Relaxed structures: Im-3m Ta(110) on R-3 ZnSnF6(01-12)

11 cells of Ta(110) on 3 of ZnSnF6(01-12), with [1-13] along [01-1-1]; the film is strained by +0.4% and −2.9% in the plane and +1.4% along its normal. The learned potential PET-MAD placed the film on the substrate, for up to three pairs of terminations. DFT then relaxed up to 6 Å on each side of the interface, with the rest of the substrate held and the rest of the film rigid, and the same atoms of each slab alone.

The strained slab of Im-3m Ta(110) alone (Ta55), relaxed in r2SCAN+rVV10:
55
Lattice="0 5.4848 0 -15.0001 0 0 0 0 22.4" pbc="T T F"
Ta -5.325 0.459 6.563
Ta -2.598 0.957 6.563
Ta -14.871 1.456 6.563
Ta -12.143 1.955 6.563
Ta -9.416 2.454 6.563
Ta -6.689 2.952 6.563
Ta -3.962 3.451 6.563
Ta -1.234 3.949 6.563
Ta -13.507 4.448 6.563
Ta -10.78 4.946 6.563
Ta -8.052 5.446 6.563
Ta -12.825 0.459 8.85
Ta -10.098 0.958 8.849
Ta -7.37 1.456 8.85
Ta -4.643 1.955 8.849
Ta -1.916 2.453 8.85
Ta -14.188 2.952 8.85
Ta -11.461 3.451 8.85
Ta -8.734 3.949 8.849
Ta -6.006 4.448 8.849
Ta -3.279 4.947 8.85
Ta -0.552 5.445 8.849
Ta -5.326 0.459 11.201
Ta -2.599 0.958 11.201
Ta -14.872 1.456 11.201
Ta -12.144 1.955 11.201
Ta -9.417 2.454 11.201
Ta -6.69 2.952 11.201
Ta -3.962 3.451 11.201
Ta -1.235 3.949 11.201
Ta -13.508 4.448 11.201
Ta -10.781 4.947 11.201
Ta -8.054 5.445 11.201
Ta -12.829 0.46 13.587
Ta -10.102 0.958 13.587
Ta -7.375 1.457 13.587
Ta -4.648 1.955 13.587
Ta -1.92 2.454 13.587
Ta -14.193 2.953 13.587
Ta -11.466 3.451 13.587
Ta -8.739 3.95 13.587
Ta -6.011 4.449 13.587
Ta -3.284 4.947 13.587
Ta -0.557 5.446 13.587
Ta -5.334 0.461 15.825
Ta -2.606 0.959 15.825
Ta -14.879 1.458 15.825
Ta -12.152 1.956 15.825
Ta -9.425 2.455 15.825
Ta -6.697 2.954 15.825
Ta -3.97 3.452 15.825
Ta -1.243 3.951 15.825
Ta -13.516 4.45 15.825
Ta -10.788 4.948 15.825
Ta -8.061 5.447 15.825
